Relaxed structures from a DFT study of these cases, among others:
- the reaction Al(NMe2)2* + F* + HNMe2(g) → Al(NMe2)3* + HF(g) at a top Al atom (originally bonded to 3 O and 3 F) on fluorinated α-Al2O3(0001), with 15.3 F per nm²
- the reaction Al(NMe2)3* → Al vacancy + Al(NMe2)3(g) at a top Al atom (originally bonded to 3 O and 3 F) on fluorinated α-Al2O3(0001), with 15.3 F per nm²
- the reaction Al* + 3 F* → Al vacancy + AlF3(g) at a top Al atom (originally bonded to 3 O and 3 F) on fluorinated α-Al2O3(0001), with 15.3 F per nm²
- the reaction Al* + 3 F* + 3 HNMe2(g) → Al vacancy + Al(NMe2)3(g) + 3 HF(g) at a top Al atom (originally bonded to 3 O and 3 F) on fluorinated α-Al2O3(0001), with 15.3 F per nm²
- gaseous Al(NMe2)3
- the reaction Al(NMe2)2* + F* + Ga(NMe2)3(g) → Al(NMe2)3* + GaF(NMe2)2(g) at a top Al atom (originally bonded to 3 O and 3 F) on fluorinated α-Al2O3(0001), with 15.3 F per nm²
- the reaction Al* + 3 F* + 3 Ga(NMe2)3(g) → Al vacancy + Al(NMe2)3(g) + 3 GaF(NMe2)2(g) at a top Al atom (originally bonded to 3 O and 3 F) on fluorinated α-Al2O3(0001), with 15.3 F per nm²
- a top Al atom (originally bonded to 3 O and 3 F) carrying 2 NMe2 (the surface has 2 F fewer) on fluorinated α-Al2O3(0001), with 15.3 F per nm²

They can include metastable forms and reference structures, such as a clean host or a free molecule. Learned potentials proposed many of the starting structures, and made any amorphous part.

A slab (Al42C6F39H18N3O42), relaxed in r2SCAN+rVV10 with the first 28 atoms held:
150
Lattice="12.5758 0 0 -6.2879 10.891 0 0 0 25" pbc="T T F"
F 10.91 0.639 6
F 1.387 1.123 6.001
F 3.873 1.349 6.001
F 6.419 2.195 6.001
F 9.472 2.679 6
F -0.618 2.905 6
F 1.928 3.751 6
F 4.981 4.235 6
F 7.466 4.461 6
F -2.563 5.307 6
F 0.489 5.791 6
F 2.975 6.017 6
F 5.521 6.863 6
F -4.002 7.347 6
F -1.516 7.573 6
F 1.03 8.419 6.001
F 4.082 8.903 6
F 6.568 9.129 6
F -3.462 9.975 6
F -0.409 10.459 6
F 2.077 10.684 6
Al 5.391 1.038 6.824
Al 0.899 2.593 6.824
Al 8.984 4.149 6.824
Al 4.492 5.705 6.824
Al 0.001 7.261 6.824
Al -4.491 8.817 6.824
Al 3.594 10.373 6.824
Al 10.782 2.067 7.145
Al 6.29 3.637 7.147
Al 1.802 5.184 7.147
Al -2.697 6.733 7.148
Al 2.681 0.517 7.161
Al 5.395 8.31 7.173
Al 0.905 9.85 7.151
O 9.586 0.921 8.034
O 2.31 2.131 8.043
O 4.273 0.07 8.07
O 6.77 0.544 8.067
O -0.204 1.646 8.054
O 5.123 2.479 8.06
O 7.868 3.184 8.053
O 10.372 3.664 8.059
O 0.631 4.042 8.06
O 3.383 4.76 8.062
O 5.878 5.225 8.065
O 8.705 5.588 8.068
O -1.112 6.297 8.068
O 1.384 6.776 8.068
O 4.218 7.159 8.079
O 6.985 7.849 8.079
O -3.089 8.332 8.055
O -0.271 8.703 8.068
O 2.494 9.398 8.082
O 5.004 9.883 8.109
O -4.792 10.237 8.105
Al 8.086 1.548 8.855
Al 3.614 3.14 8.864
Al -0.892 4.657 8.866
Al 7.171 6.211 8.923
Al 2.693 7.761 8.882
Al -1.784 9.329 8.875
Al -0.018 0.083 9.012
Al 5.401 1.04 9.409
Al 0.937 2.588 9.403
Al 8.966 4.157 9.404
Al -0.004 7.246 9.429
Al -4.457 8.755 9.369
Al 3.606 10.342 9.448
Al 4.522 5.738 9.456
O 8.341 0.098 10.236
O 11.156 0.492 10.172
O 1.157 0.969 10.173
O 3.892 1.681 10.214
O 6.696 2.029 10.234
O 9.174 2.516 10.199
O -0.595 3.19 10.212
O 2.222 3.603 10.231
O 4.706 4.073 10.24
O 7.46 4.764 10.232
O -2.271 5.095 10.248
O 0.214 5.61 10.24
O 2.974 6.351 10.246
O 8.321 7.162 10.223
O -1.524 7.881 10.242
O 1.301 8.263 10.24
O -3.237 9.794 10.234
O 5.811 6.711 10.269
F 6.605 9.351 10.288
O -0.733 10.303 10.261
O 3.854 8.779 10.378
Al 2.671 0.569 10.975
Al 10.753 2.02 10.957
Al 6.295 3.622 11.153
Al 1.806 5.185 11.154
Al -2.697 6.687 11.157
Al 0.86 9.85 11.165
Al 8.088 1.539 11.453
Al 3.591 3.105 11.47
Al -0.876 4.605 11.468
Al 7.157 6.244 11.515
Al 2.682 7.784 11.479
Al 5.395 8.428 11.532
Al -1.87 9.32 11.483
H -0.381 0.675 12.125
F 9.658 1.226 12.222
F 2.505 1.913 12.242
F 7.063 0.404 12.318
F 5.097 2.757 12.298
F 7.619 2.995 12.302
F -1.74 3.296 12.301
F 0.646 4.318 12.298
F 3.111 4.566 12.316
F 6.161 5.007 12.31
F 8.719 5.817 12.268
F -1.386 6.053 12.321
F 1.643 6.611 12.297
F -2.834 8.11 12.293
F -0.356 9.067 12.333
F 2.12 9.218 12.336
F -2.551 10.742 12.304
F 4.124 7.452 12.423
O 6.758 7.661 12.432
H -5.285 10.742 12.83
C 12.512 0.069 12.976
N 5.473 9.709 13.116
H 3.594 10.607 13.674
H -0.138 0.679 13.878
H 4.889 5.949 14.095
Al 6.683 8.41 14.054
C 4.334 9.91 14.052
H 3.856 8.958 14.265
H -3.563 7.222 14.631
N -4.375 9.177 14.678
H -2.371 8.503 14.866
H 4.718 10.299 15.003
C 4.949 6.285 15.127
C -3.397 8.19 15.112
H -3.147 10.852 15.072
H 1.409 0.284 15.152
N 5.896 7.364 15.282
H 3.931 6.57 15.448
C -4.119 10.423 15.362
H 5.237 5.417 15.741
H -3.431 8.026 16.201
H -4.09 10.294 16.457
C 6.04 7.713 16.681
H 6.766 8.52 16.808
H 5.087 8.046 17.126
H 6.385 6.856 17.279

A molecule (Al2C12H36N6), relaxed in r2SCAN+rVV10:
56
Al2C12H36N6
Al 0.476 -0.139 -1.298
N -0.269 1.327 -0.194
C -1.439 1.979 -0.807
C 0.792 2.351 -0.039
H -2.222 1.254 -1.012
H -1.158 2.448 -1.756
H -1.84 2.762 -0.154
H 1.665 1.931 0.46
H 1.099 2.735 -1.016
H 0.432 3.188 0.567
N -0.757 -0.922 -2.352
C -2.126 -1.215 -1.998
C -0.423 -1.504 -3.634
H -2.347 -0.907 -0.972
H -2.335 -2.296 -2.058
H -2.847 -0.721 -2.67
H -1.02 -1.072 -4.454
H -0.614 -2.59 -3.645
H 0.63 -1.352 -3.871
N 1.922 0.416 -2.226
C 3.296 0.63 -1.84
C 1.652 1.122 -3.466
H 3.545 0.114 -0.915
H 3.523 1.701 -1.693
H 3.99 0.269 -2.614
H 0.604 1.026 -3.757
H 2.265 0.738 -4.296
H 1.878 2.199 -3.38
Al -0.384 0.128 1.34
N 0.739 -1.17 0.369
C 0.216 -2.542 0.191
C 2.148 -1.274 0.798
H -0.847 -2.516 -0.035
H 0.367 -3.126 1.105
H 0.733 -3.054 -0.627
H 2.543 -0.294 1.063
H 2.766 -1.712 0.006
H 2.236 -1.92 1.676
N -2.048 -0.55 1.541
C -3.339 0.073 1.38
C -2.162 -1.74 2.36
H -3.823 0.268 2.35
H -4.035 -0.561 0.805
H -3.263 1.028 0.861
H -2.652 -1.531 3.324
H -1.179 -2.163 2.588
H -2.749 -2.531 1.865
N 0.529 0.793 2.751
C 1.209 0.016 3.76
C 0.181 2.102 3.261
H 1.382 -1.008 3.422
H 0.629 -0.047 4.696
H 2.19 0.444 4.024
H -0.445 2.65 2.551
H -0.384 2.043 4.206
H 1.07 2.722 3.458
